Relaxed surfaces of CsSn4Ni20Te8 (Cmmm)

Miller indices refer to the conventional cell with roughly a = 7.5 Å, b = 15.0 Å, c = 12.1 Å. A slab's termination, or an adsorbate's site, needn't be the most stable one. Unless it was free, the lattice is the bulk crystal's, which may come from another functional.

A (001) slab (2 Cs, 40 Ni, 8 Sn and 16 Te atoms, net moment 2.2 μB), relaxed in r2SCAN+rVV10:
66
Lattice="8.3829 0 0 1.6727 13.4155 0 0 0 28.4862" pbc="T T F"
Cs 0 0 8.348
Te 5.831 0.87 10.836
Te 0.857 2.578 10.843
Te 4.201 4.226 10.841
Te 7.539 5.887 10.85
Te 2.517 7.528 10.85
Te 5.855 9.189 10.841
Te 9.199 10.837 10.843
Te 4.225 12.546 10.836
Ni 1.675 0.84 12.425
Ni 7.546 1.692 12.436
Ni 2.509 11.724 12.436
Ni 8.38 12.575 12.425
Ni 4.191 0 12.461
Ni 5.027 2.544 12.465
Ni 2.529 3.379 12.471
Ni 8.379 4.218 12.48
Ni 5.867 5.048 12.481
Ni 3.358 5.875 12.488
Ni 0.836 6.708 12.483
Ni 6.698 7.54 12.488
Ni 4.188 8.368 12.481
Ni 1.677 9.198 12.48
Ni 7.527 10.037 12.471
Ni 5.028 10.872 12.465
Sn 0 0 14.202
Ni 5.87 0.838 14.219
Sn 3.348 1.675 14.222
Ni 0.837 2.513 14.226
Sn 6.705 3.354 14.243
Sn 3.35 10.062 14.243
Ni 9.219 10.903 14.226
Sn 6.708 11.741 14.222
Ni 4.185 12.577 14.219
Ni 4.191 4.195 14.261
Sn 1.68 5.033 14.264
Ni 7.541 5.869 14.267
Sn 5.028 6.708 14.285
Ni 2.515 7.546 14.267
Sn 8.375 8.382 14.264
Ni 5.865 9.221 14.261
Ni 4.191 0 16.003
Ni 1.67 0.833 15.998
Ni 7.543 1.66 16.005
Ni 5.032 2.49 16.006
Ni 2.499 3.329 16.015
Ni 8.383 4.164 16.021
Ni 0.836 6.708 16.025
Ni 1.672 9.251 16.021
Ni 7.556 10.087 16.015
Ni 5.024 10.925 16.006
Ni 2.512 11.756 16.005
Ni 8.386 12.583 15.998
Ni 5.864 5.016 16.051
Ni 3.352 5.868 16.062
Ni 6.703 7.548 16.062
Ni 4.191 8.399 16.051
Te 5.872 0.82 17.636
Te 0.827 2.482 17.645
Te 4.171 4.13 17.644
Te 5.885 9.286 17.644
Te 9.228 10.934 17.645
Te 4.184 12.595 17.636
Te 7.58 5.838 17.65
Te 2.476 7.578 17.65
Cs 5.028 6.708 20.138

A (001) slab (1 Cs, 20 Ni, 4 Sn and 8 Te atoms, net moment 1.5 μB), relaxed in r2SCAN+rVV10 with the first 20 atoms held:
33
Lattice="7.5 0 0 3.75 7.4973 0 0 0 25.8353" pbc="T T F"
Sn 0 0 11.592
Sn 3.75 0 11.592
Ni 1.873 1.871 11.592
Ni 5.627 1.871 11.592
Sn 7.5 3.737 11.592
Sn 3.75 3.76 11.592
Ni 5.623 5.627 11.592
Ni 9.377 5.627 11.592
Ni 1.873 0 13.383
Ni 5.627 0 13.383
Ni 3.75 1.875 13.359
Ni 7.5 1.867 13.386
Ni 1.875 3.749 13.361
Ni 5.625 3.749 13.361
Ni 3.75 5.631 13.386
Ni 7.5 5.623 13.359
Te 1.896 1.894 14.994
Te 5.604 1.894 14.994
Te 5.646 5.604 14.994
Te 9.354 5.604 14.994
Te 1.877 1.875 8.184
Te 5.623 1.875 8.184
Te 5.627 5.623 8.184
Te 9.373 5.623 8.184
Ni 1.877 0 9.811
Ni 5.623 0 9.811
Ni 3.75 1.878 9.815
Ni 7.5 1.872 9.808
Ni 1.875 3.749 9.813
Ni 5.625 3.749 9.813
Ni 3.75 5.626 9.808
Ni 7.5 5.62 9.815
Cs 0 0 17.412

A (131) slab (3 Cs, 60 Ni, 12 Sn and 24 Te atoms, net moment 4.6 μB), relaxed in r2SCAN+rVV10 with the first 38 atoms held:
99
Lattice="13.5194 0 0 6.2411 12.8007 0 0 0 27.9202" pbc="T T F"
Ni 11.961 8.915 11.716
Ni 16.116 10.777 11.806
Te 6.751 12.462 11.863
Ni 10.396 6.907 12.124
Sn 14.557 8.746 12.206
Ni 5.197 10.586 12.289
Te 8.843 5.031 12.549
Ni 12.998 6.715 12.607
Ni 17.153 8.578 12.696
Ni 7.797 10.419 12.781
Te 11.928 12.134 12.816
Ni 15.592 6.545 13.092
Sn 6.243 8.406 13.199
Ni 10.396 10.249 13.272
Te 14.029 4.675 13.586
Ni 4.676 6.398 13.598
Ni 8.837 8.238 13.685
Ni 12.998 10.102 13.771
Te 17.185 11.794 13.808
Ni 7.28 6.203 14.088
Cs 8.315 1.67 14.173
Sn 11.436 8.071 14.173
Ni 15.592 9.938 14.258
Te 5.687 4.348 14.539
Ni 9.874 6.039 14.575
Ni 14.035 7.903 14.661
Ni 18.196 9.744 14.748
Te 8.843 11.466 14.76
Ni 12.476 5.893 15.074
Sn 16.629 7.736 15.147
Ni 7.28 9.596 15.254
Te 10.944 4.007 15.53
Ni 15.075 5.722 15.565
Ni 5.719 7.563 15.65
Ni 9.874 9.426 15.739
Te 14.029 11.11 15.797
Ni 4.155 5.555 16.057
Sn 8.315 7.395 16.14
Te 15.368 7.423 8.327
Sn 7.538 10.16 8.263
Te 12.059 0.181 8.374
Ni 5.951 8.367 8.827
Ni 9.943 10.021 8.899
Ni 14.276 11.448 8.887
Te 10.136 12.593 9.02
Ni 4.155 6.783 9.067
Sn 12.494 9.729 9.061
Ni 8.466 7.982 9.225
Te 6.736 6.143 9.365
Ni 16.693 11.624 9.521
Cs 14.603 2.922 9.71
Ni 10.916 7.875 9.679
Ni 15.135 9.497 9.786
Ni 5.837 11.292 9.814
Ni 12.486 12.596 9.913
Ni 13.545 7.606 10.13
Sn 17.652 9.389 10.159
Ni 8.398 11.339 10.413
Te 11.931 5.793 10.481
Te 8.736 0.133 10.693
Ni 16.082 7.367 10.759
Ni 6.808 9.276 10.835
Ni 10.948 11.04 10.883
Ni 5.246 7.251 11.178
Sn 9.355 9.079 11.261
Ni 13.54 10.907 11.313
Te 3.677 5.342 11.565
Ni 7.778 7.031 11.565
Ni 12.455 9.254 16.224
Ni 6.716 5.394 16.558
Ni 10.869 7.197 16.605
Te 2.551 3.721 16.695
Ni 15.078 9.079 16.757
Te 5.673 10.85 16.751
Ni 9.302 5.171 17.061
Sn 13.466 7.028 17.057
Ni 17.647 8.971 17.162
Ni 11.873 5.014 17.535
Ni 16.106 6.92 17.497
Ni 6.761 8.844 17.639
Te 7.611 3.309 17.674
Te 10.98 10.406 17.846
Sn 5.206 6.914 18.131
Ni 14.668 5.09 18.195
Ni 9.39 8.588 18.16
Ni 3.602 4.956 18.533
Cs 1.926 0.288 18.602
Ni 7.749 6.722 18.565
Ni 11.97 8.268 18.647
Ni 6.138 4.801 19.035
Te 16.126 9.426 19.096
Sn 10.316 6.424 19.215
Ni 14.419 7.715 19.173
Te 13.027 3.629 19.27
Ni 8.536 4.693 19.413
Ni 12.765 6.092 19.478
Ni 16.757 7.085 19.761
Te 7.693 8.871 19.91
Te 4.463 5.203 20.826

A (112) slab (3 Cs, 60 Ni, 12 Sn and 24 Te atoms, net moment 1.8 μB), relaxed in r2SCAN+rVV10 with the first 55 atoms held:
99
Lattice="8.3829 0 0 -1.6727 18.0703 0 0 0 32.6408" pbc="T T F"
Ni 6.697 1.309 12.734
Te 4.201 17.034 12.684
Ni 7.539 3.753 12.944
Ni -0.001 6.182 13.133
Te 0.845 8.502 13.242
Ni 4.19 0.687 13.299
Sn 5.028 3.131 13.506
Cs 0 12.166 13.506
Ni 5.866 5.574 13.713
Te -0.845 15.83 13.77
Ni 1.674 0.08 13.879
Ni 2.517 2.508 14.068
Ni 3.358 4.952 14.278
Te 4.182 7.298 14.328
Ni 5.869 17.526 14.44
Sn -0.013 1.889 14.626
Ni 0.836 4.316 14.819
Te 2.542 14.572 14.905
Ni 3.354 16.905 15.003
Ni 5.863 1.266 15.189
Ni 6.697 3.712 15.397
Te 7.57 6.04 15.463
Ni 0.838 16.265 15.548
Sn 3.35 0.641 15.753
Ni 4.19 3.086 15.958
Te 5.841 13.312 16.043
Ni 6.713 15.639 16.109
Ni 0.838 0.016 16.317
Ni 1.674 2.447 16.503
Te 2.486 4.78 16.6
Ni 4.191 15.036 16.686
Sn 5.04 17.462 16.88
Ni 7.542 1.826 17.066
Te 0.845 12.054 17.178
Ni 1.669 14.399 17.227
Ni 2.511 16.843 17.438
Ni 5.027 1.202 17.626
Te 5.873 3.522 17.735
Ni -0.838 13.778 17.793
Cs 5.028 7.186 18
Sn 0 16.221 18
Ni 2.511 0.594 18.207
Te 4.182 10.85 18.264
Ni 5.029 13.17 18.373
Ni 5.872 15.599 18.561
Te 0.827 2.318 18.822
Ni -1.669 18.043 18.772
Ni 2.514 12.546 18.933
Sn 3.342 14.98 19.12
Ni 4.191 17.406 19.313
Te -0.813 9.592 19.399
Ni -0.001 11.925 19.497
Ni 0.835 14.356 19.683
Ni 1.669 16.803 19.891
Te 4.215 1.06 19.957
Te 0.72 5.519 8.602
Cs 3.211 17.96 8.877
Te 4.297 3.603 9.242
Ni 4.652 6.064 9.848
Te 5.558 8.388 9.921
Ni 2.501 4.939 10.132
Te 7.635 1.647 10.372
Ni 0.059 3.975 10.479
Ni 0.711 6.442 10.885
Ni 5.886 3.22 11.1
Sn 6.702 5.601 11.214
Te 2.51 0.324 11.53
Ni 3.386 2.66 11.528
Ni 7.327 8.005 11.664
Ni 4.167 5.003 11.942
Ni 4.932 7.287 12.01
Ni 0.851 1.999 12.2
Sn 1.676 4.406 12.416
Ni 2.537 6.81 12.527
Ni 5.898 11.413 20.043
Sn 6.727 13.817 20.257
Ni -0.821 16.226 20.464
Ni 5.129 9.183 20.585
Ni 3.415 10.837 20.564
Ni 4.253 13.18 20.788
Ni 1.014 10.086 21.021
Ni 5.026 15.582 21.043
Te 5.856 17.909 21.097
Sn 1.718 12.556 21.328
Te 2.931 8.465 21.463
Ni 2.54 14.981 21.584
Ni -0.721 12.019 21.802
Ni 7.03 9.773 21.855
Ni 0.044 14.368 22.168
Te 0.86 16.696 22.232
Sn 5.061 11.119 22.591
Ni 5.925 13.608 22.721
Ni 2.631 10.621 22.858
Ni 3.407 12.961 23.139
Te 4.213 15.259 23.397
Sn 0.405 9.973 23.622
Ni 1.079 12.419 23.713
Ni 7.011 11.639 24.015
Te -0.708 13.922 24.533

A (111) slab (2 Cs, 40 Ni, 8 Sn and 16 Te atoms, net moment 0.6 μB), relaxed in r2SCAN+rVV10 with the first 28 atoms held:
66
Lattice="8.3829 0 0 3.3551 13.8403 0 0 0 29.1388" pbc="T T F"
Ni 8.382 10.103 12.138
Te 2.486 3.951 12.575
Ni 9.219 5.791 12.624
Ni 7.539 7.745 12.748
Ni 5.866 9.717 12.884
Te 4.182 11.547 12.906
Ni 6.697 5.365 13.343
Sn 5.028 7.338 13.482
Ni 3.358 9.312 13.621
Te 5.873 3.13 14.057
Ni 4.19 4.96 14.079
Ni 2.517 6.932 14.215
Ni 9.219 8.886 14.339
Te 7.57 10.726 14.388
Ni 1.674 4.574 14.825
Sn 8.37 6.528 14.944
Ni 6.697 8.503 15.081
Te 0.827 2.344 15.476
Ni 7.542 4.166 15.558
Ni 5.863 6.121 15.679
Ni 4.19 8.093 15.815
Te 2.486 9.903 15.873
Ni 5.027 3.761 16.293
Sn 3.35 5.713 16.415
Cs 5.028 12.633 16.415
Ni 10.056 7.665 16.538
Te 4.215 1.523 16.958
Ni 2.511 3.333 17.016
Te 9.195 7.583 8.137
Ni 4.783 7.87 9.277
Te 4.14 5.543 9.578
Te 9.837 11.66 9.68
Ni 2.519 7.364 9.812
Te 5.763 12.903 9.832
Ni 9.197 9.311 9.9
Ni 7.499 11.309 10.246
Ni 8.358 7.012 10.419
Sn 6.698 8.959 10.442
Cs 5.208 1.501 10.604
Ni 4.95 10.787 10.722
Te 7.568 4.787 11.049
Ni 5.853 6.587 11.134
Ni 4.158 8.557 11.393
Ni 10.913 10.459 11.483
Ni 3.367 6.153 11.903
Sn 10.05 8.14 12.037
Ni 9.275 5.315 17.124
Ni 7.581 7.283 17.284
Te 5.886 9.075 17.357
Ni 8.422 3.019 17.663
Sn 6.738 4.925 17.829
Ni 5.042 6.881 18.039
Ni 6.023 2.503 18.346
Ni 1.694 1.514 18.41
Ni 4.294 4.548 18.462
Ni 2.567 6.359 18.806
Te 9.255 8.151 18.889
Ni 3.674 2.448 19.248
Te 7.86 1.08 19.359
Ni 8.429 5.9 19.414
Sn 1.693 3.977 19.516
Ni 7.646 3.594 19.903
Ni 6.096 5.579 20.127
Te 4.306 7.263 20.427
Ni 3.646 4.936 20.677
Sn 5.429 3.243 20.855

A (010) slab (2 Cs, 40 Ni, 8 Sn and 16 Te atoms, net moment 4.8 μB), relaxed in r2SCAN+rVV10 with the first 33 atoms held:
66
Lattice="7.5 0 0 0 12.1062 0 0 0 29.5312" pbc="T T F"
Sn 0 0 11.95
Sn 3.75 0 11.95
Ni 1.877 1.791 11.95
Ni 5.623 1.791 11.95
Cs 3.75 6.053 11.95
Ni 1.877 10.316 11.95
Ni 5.623 10.316 11.95
Ni 1.877 0 13.821
Ni 5.623 0 13.821
Ni 0 1.767 13.825
Ni 3.75 1.794 13.817
Te 1.854 3.402 13.844
Te 5.646 3.402 13.844
Te 1.854 8.704 13.844
Te 5.646 8.704 13.844
Ni 0 10.339 13.825
Ni 3.75 10.312 13.817
Sn 0 0 15.71
Sn 3.75 0 15.687
Ni 1.875 1.769 15.699
Ni 5.625 1.769 15.699
Ni 1.875 10.337 15.699
Ni 5.625 10.337 15.699
Ni 1.873 0 17.577
Ni 5.627 0 17.577
Ni 0 1.794 17.581
Ni 3.75 1.767 17.573
Te 1.896 3.402 17.554
Te 5.604 3.402 17.554
Te 1.896 8.704 17.554
Te 5.604 8.704 17.554
Ni 0 10.312 17.581
Ni 3.75 10.339 17.573
Sn 0 0 7.916
Sn 3.75 0 7.932
Ni 1.875 1.471 8.355
Ni 5.625 1.471 8.355
Ni 1.875 10.635 8.355
Ni 5.625 10.635 8.355
Te 1.862 3.336 9.938
Te 5.638 3.336 9.938
Te 1.862 8.77 9.938
Te 5.638 8.77 9.938
Ni 0 1.703 10.021
Ni 3.75 1.721 10.026
Ni 0 10.403 10.021
Ni 3.75 10.385 10.026
Ni 1.879 0 10.205
Ni 5.621 0 10.205
Sn 3.75 0 19.336
Sn 0 0 19.364
Ni 1.857 1.822 19.477
Ni 5.643 1.822 19.477
Ni 1.857 10.284 19.477
Ni 5.643 10.284 19.477
Cs 0 6.053 20.021
Ni 1.975 0 21.191
Ni 5.525 0 21.191
Ni 3.75 1.658 21.178
Ni 3.75 10.448 21.178
Ni 0 1.293 21.47
Ni 0 10.813 21.47
Te 1.805 2.855 21.815
Te 5.695 2.855 21.815
Te 1.805 9.251 21.815
Te 5.695 9.251 21.815

A (021) slab (2 Cs, 40 Ni, 8 Sn and 16 Te atoms, net moment 5.1 μB), relaxed in r2SCAN+rVV10 with the first 22 atoms held:
66
Lattice="7.5 0 0 3.75 14.2397 0 0 0 30.252" pbc="T T F"
Ni 1.873 6.91 13.155
Ni 5.627 6.91 13.155
Ni 5.627 9.417 13.802
Ni 9.373 9.417 13.802
Ni 3.75 5.406 14.082
Ni 7.5 5.387 14.103
Te 5.604 11.784 14.564
Te 9.396 11.784 14.564
Sn 3.75 7.895 14.745
Sn 7.5 7.895 14.745
Te 1.896 4.005 14.926
Te 5.604 4.005 14.926
Ni 3.75 10.384 15.409
Ni 7.5 10.403 15.388
Ni 1.873 6.373 15.688
Ni 5.627 6.373 15.688
Ni 5.627 8.88 16.336
Ni 9.373 8.88 16.336
Ni 5.625 11.372 17.001
Ni 9.375 11.372 17.001
Ni 3.75 7.38 17.269
Ni 7.5 7.353 17.277
Te 1.95 7.035 8.054
Te 5.55 7.035 8.054
Ni 3.75 5.864 9.137
Ni 7.5 6.343 9.204
Ni 1.774 4.977 10.077
Ni 5.726 4.977 10.077
Ni 3.75 3.739 10.569
Ni 5.615 7.419 10.557
Ni 9.385 7.419 10.557
Te 1.925 2.249 11.047
Te 5.575 2.249 11.047
Ni 7.5 3.617 10.983
Te 5.61 9.764 11.295
Te 9.39 9.764 11.295
Cs 7.5 13.142 11.478
Sn 3.75 5.984 11.616
Sn 7.5 6.008 11.665
Ni 3.75 8.446 12.228
Ni 7.5 8.476 12.229
Ni 1.896 4.372 12.483
Ni 5.604 4.372 12.483
Te 5.648 13.738 17.845
Te 9.352 13.738 17.845
Sn 3.75 9.838 17.921
Sn 7.5 9.827 17.908
Cs 7.5 2.735 18.122
Te 1.897 5.988 18.146
Te 5.603 5.988 18.146
Ni 3.75 12.333 18.647
Ni 7.5 12.304 18.663
Ni 5.628 8.324 18.914
Ni 9.372 8.324 18.914
Ni 5.624 10.769 19.404
Ni 9.376 10.769 19.404
Ni 5.627 13.006 20.182
Ni 9.373 13.006 20.182
Ni 3.75 9.433 20.477
Ni 7.5 9.44 20.473
Sn 3.75 12.01 21.341
Te 5.627 8.1 21.411
Te 9.373 8.1 21.411
Sn 7.5 12.01 21.355
Ni 5.624 10.525 21.751
Ni 9.376 10.525 21.751

A (021) slab (3 Cs, 60 Ni, 12 Sn and 24 Te atoms, net moment 6.6 μB), relaxed in r2SCAN+rVV10 with the first 23 atoms held:
99
Lattice="7.5 0 0 3.75 14.2397 0 0 0 36.626" pbc="T T F"
Ni 5.627 8.88 16.336
Ni 9.373 8.88 16.336
Ni 5.625 11.372 17.001
Ni 9.375 11.372 17.001
Ni 3.75 7.38 17.269
Ni 7.5 7.353 17.277
Te 5.646 13.738 17.718
Te 9.354 13.738 17.718
Cs 7.5 2.749 17.932
Sn 3.75 9.875 17.942
Sn 7.5 9.863 17.923
Te 1.896 6 18.147
Te 5.604 6 18.147
Ni 3.75 12.384 18.588
Ni 7.5 12.357 18.595
Ni 5.625 8.365 18.864
Ni 9.375 8.365 18.864
Ni 5.623 10.857 19.529
Ni 9.377 10.857 19.529
Ni 5.623 13.365 20.176
Ni 9.377 13.365 20.176
Ni 3.75 9.334 20.477
Ni 7.5 9.353 20.456
Te 1.939 7.098 8.085
Te 5.561 7.098 8.085
Ni 3.75 5.95 9.169
Ni 7.5 6.377 9.242
Ni 1.785 5.031 10.091
Ni 5.715 5.031 10.091
Ni 3.75 3.778 10.554
Ni 5.615 7.446 10.593
Ni 9.385 7.446 10.593
Ni 7.5 3.668 10.922
Te 1.922 2.288 11.04
Te 5.578 2.288 11.04
Te 5.611 9.794 11.29
Te 9.39 9.794 11.29
Cs 7.5 13.179 11.474
Sn 3.75 6.01 11.659
Sn 7.5 6.034 11.714
Ni 3.75 8.48 12.24
Ni 7.5 8.508 12.244
Ni 1.89 4.399 12.474
Ni 5.61 4.399 12.474
Ni 1.88 6.949 13.206
Ni 5.62 6.949 13.206
Ni 5.624 9.446 13.79
Ni 9.376 9.446 13.79
Ni 3.75 5.403 14.127
Ni 7.5 5.379 14.159
Te 5.611 11.803 14.557
Te 9.389 11.803 14.557
Sn 3.75 7.913 14.761
Sn 7.5 7.908 14.761
Te 1.899 3.962 14.889
Te 5.601 3.962 14.889
Ni 3.75 10.404 15.407
Ni 7.5 10.413 15.387
Ni 1.876 6.351 15.697
Ni 5.624 6.351 15.697
Te 1.902 1.511 20.86
Te 5.598 1.511 20.86
Sn 3.75 11.845 21.12
Sn 7.5 11.843 21.119
Te 5.638 7.966 21.323
Te 9.362 7.966 21.323
Ni 3.75 0.116 21.73
Ni 7.5 0.14 21.708
Ni 5.623 10.335 22.077
Ni 9.377 10.335 22.077
Ni 5.623 12.851 22.691
Ni 9.377 12.851 22.691
Ni 1.873 1.153 23.288
Ni 5.627 1.153 23.288
Ni 7.5 11.352 23.649
Ni 3.75 11.327 23.659
Te 1.852 3.527 24.087
Te 5.648 3.527 24.087
Sn 3.75 13.834 24.228
Sn 7.5 13.846 24.24
Te 5.646 9.989 24.548
Te 9.354 9.989 24.548
Cs 3.75 6.734 24.57
Ni 3.75 2.124 24.911
Ni 7.5 2.095 24.924
Ni 5.623 12.347 25.266
Ni 9.377 12.347 25.266
Ni 1.876 0.569 25.695
Ni 5.624 0.569 25.695
Ni 1.872 2.82 26.43
Ni 5.628 2.82 26.43
Ni 3.75 13.507 26.799
Ni 7.5 13.504 26.803
Sn 3.75 1.863 27.615
Sn 7.5 1.86 27.627
Te 5.624 12.191 27.768
Te 9.376 12.191 27.768
Ni 1.877 0.384 28.047
Ni 5.623 0.384 28.047

A (041) slab (3 Cs, 60 Ni, 12 Sn and 24 Te atoms, net moment 2 μB), relaxed in r2SCAN+rVV10 with the first 37 atoms held:
99
Lattice="7.5 0 0 3.75 25.3465 0 0 0 28.1757" pbc="T T F"
Sn 3.75 5.548 12.305
Sn 7.5 5.541 12.283
Sn 3.75 18.217 12.294
Sn 7.5 18.217 12.294
Ni 1.875 3.854 12.817
Ni 5.625 3.854 12.817
Ni 5.623 16.507 12.824
Ni 9.377 16.507 12.824
Te 1.854 9.343 13.06
Te 5.646 9.343 13.06
Te 5.646 22.028 13.097
Te 9.354 22.028 13.097
Ni 3.75 20.483 13.547
Ni 3.75 7.814 13.561
Ni 7.5 7.786 13.562
Ni 7.5 20.46 13.562
Ni 1.877 6.1 14.088
Ni 5.623 6.1 14.088
Cs 3.75 12.435 14.085
Ni 5.623 18.771 14.081
Ni 9.377 18.771 14.081
Ni 3.75 4.387 14.623
Ni 7.5 4.411 14.607
Ni 3.75 17.056 14.608
Ni 7.5 17.084 14.608
Te 1.854 2.843 15.072
Te 5.646 2.843 15.072
Te 5.646 15.528 15.11
Te 9.354 15.528 15.11
Ni 1.877 8.363 15.345
Ni 5.623 8.363 15.345
Ni 5.625 21.016 15.352
Ni 9.375 21.016 15.352
Sn 3.75 6.653 15.875
Sn 7.5 6.653 15.875
Sn 3.75 19.323 15.864
Sn 7.5 19.33 15.886
Sn 3.75 17.028 8.417
Sn 7.5 17.024 8.406
Ni 5.625 18.556 8.426
Ni 9.375 18.556 8.426
Te 1.804 7.557 9.165
Te 5.696 7.557 9.165
Ni 5.624 15.771 9.287
Ni 9.376 15.771 9.287
Te 5.635 20.812 9.372
Te 9.365 20.812 9.372
Ni 7.5 6.16 9.896
Ni 3.75 19.286 9.937
Ni 7.5 19.272 9.938
Ni 3.75 6.611 10.098
Cs 3.75 24.082 10.445
Ni 7.5 3.679 10.646
Ni 1.964 5.025 10.565
Ni 5.536 5.025 10.565
Ni 5.622 17.713 10.629
Ni 9.378 17.713 10.629
Ni 3.75 16.021 10.945
Ni 7.5 16.035 10.937
Te 1.805 2.108 10.983
Te 5.695 2.108 10.983
Ni 3.75 3.455 11
Te 5.637 14.452 11.349
Te 9.363 14.452 11.349
Ni 1.861 7.26 11.702
Ni 5.639 7.26 11.702
Ni 5.623 19.96 11.741
Ni 9.377 19.96 11.741
Ni 1.888 4.904 16.393
Ni 5.612 4.904 16.393
Ni 5.622 17.603 16.432
Ni 9.378 17.603 16.432
Te 5.626 23.122 16.765
Te 9.374 23.122 16.765
Te 1.897 10.101 17.166
Te 5.603 10.101 17.166
Ni 3.75 21.546 17.196
Ni 7.5 21.545 17.203
Ni 7.5 8.65 17.29
Ni 3.75 8.59 17.373
Ni 5.62 19.85 17.541
Ni 9.38 19.85 17.541
Ni 1.857 7.102 17.603
Ni 5.643 7.102 17.603
Ni 7.5 5.183 17.865
Ni 3.75 5.304 17.931
Ni 3.75 18.29 18.237
Ni 7.5 18.291 18.245
Cs 3.75 1.765 18.263
Te 5.625 16.758 18.79
Te 9.375 16.758 18.79
Ni 5.626 21.822 18.843
Ni 9.374 21.822 18.843
Te 1.852 5.374 19.407
Te 5.648 5.374 19.407
Ni 5.623 19.017 19.745
Ni 9.377 19.017 19.745
Sn 3.75 20.563 19.724
Sn 7.5 20.561 19.731

A (130) slab (3 Cs, 60 Ni, 12 Sn and 24 Te atoms, net moment 7.8 μB), relaxed in r2SCAN+rVV10 with the first 36 atoms held:
99
Lattice="12.1062 0 0 0 13.5194 0 0 0 28.8577" pbc="T T F"
Ni 1.769 2.602 12.349
Ni 10.337 2.602 12.349
Sn 0 9.362 12.349
Ni 0 6.762 12.865
Te 3.402 6.769 12.897
Te 8.704 6.769 12.897
Ni 1.794 13.517 12.876
Ni 10.312 13.517 12.876
Sn 0 4.169 13.38
Ni 1.791 10.923 13.39
Ni 10.316 10.923 13.39
Ni 0 1.559 13.911
Te 3.402 1.591 13.905
Te 8.704 1.591 13.905
Ni 1.767 8.322 13.909
Ni 10.339 8.322 13.909
Ni 1.769 5.723 14.429
Ni 10.337 5.723 14.429
Sn 0 12.482 14.429
Cs 6.053 12.482 14.429
Ni 1.767 3.123 14.948
Ni 10.339 3.123 14.948
Ni 0 9.886 14.947
Te 3.402 9.854 14.953
Te 8.704 9.854 14.953
Ni 1.791 0.522 15.468
Ni 10.316 0.522 15.468
Sn 0 7.276 15.478
Ni 0 4.683 15.993
Te 3.402 4.676 15.961
Te 8.704 4.676 15.961
Ni 1.794 11.447 15.982
Ni 10.312 11.447 15.982
Sn 0 2.083 16.508
Ni 1.769 8.843 16.508
Ni 10.337 8.843 16.508
Sn 12.092 2.932 7.951
Te 9.681 0.346 8.097
Te 2.442 0.355 8.111
Ni 11.318 6.746 8.23
Ni 1.466 9.597 8.299
Ni 0.004 0.448 8.657
Ni 1.53 7.199 8.806
Te 9.648 8.47 9.004
Sn 12.093 11.41 9.089
Ni 10.682 4.591 9.19
Ni 1.341 4.692 9.173
Te 3.361 8.725 9.492
Ni 10.423 2.035 9.731
Ni 1.662 2.066 9.711
Ni 12.024 8.808 9.806
Cs 6.302 6.407 9.934
Ni 10.403 12.93 10.25
Ni 1.721 12.966 10.271
Te 8.815 3.649 10.535
Te 3.237 3.731 10.472
Sn 12.03 6.263 10.472
Ni 1.774 10.348 10.722
Ni 10.367 10.355 10.731
Ni 12.101 3.569 10.883
Sn -0.001 0.999 11.331
Ni 1.824 7.815 11.306
Ni 10.257 7.869 11.363
Te 3.369 11.944 11.734
Te 8.738 11.907 11.707
Ni 1.798 5.197 11.834
Ni 0.012 11.929 11.845
Ni 10.268 5.152 11.862
Ni 1.854 6.298 16.99
Ni 10.288 6.271 16.953
Ni 12.104 13.037 17.023
Te 3.399 13.062 17.132
Te 8.748 12.998 17.156
Ni 1.828 3.618 17.487
Ni 10.285 3.643 17.543
Sn 12.082 10.448 17.57
Ni 12.083 7.805 17.979
Ni 1.787 1.142 18.094
Ni 10.331 1.121 18.124
Sn 0.04 5.218 18.371
Te 3.204 7.875 18.375
Te 9.268 7.765 18.639
Ni 1.751 12.065 18.608
Ni 10.409 12.054 18.668
Cs 5.893 5.234 18.855
Ni 0.086 2.674 19.05
Te 8.711 2.744 19.327
Ni 1.441 9.299 19.293
Ni 10.992 9.207 19.584
Sn 0.072 0.15 19.728
Ni 1.37 6.885 19.712
Te 2.469 3.036 19.834
Ni 11.08 6.679 20.039
Ni 10.558 4.265 20.054
Ni 0.092 11.224 20.204
Ni 10.592 1.883 20.54
Ni 0.714 4.759 20.646
Te 2.479 10.975 20.71
Te 9.834 10.954 20.812
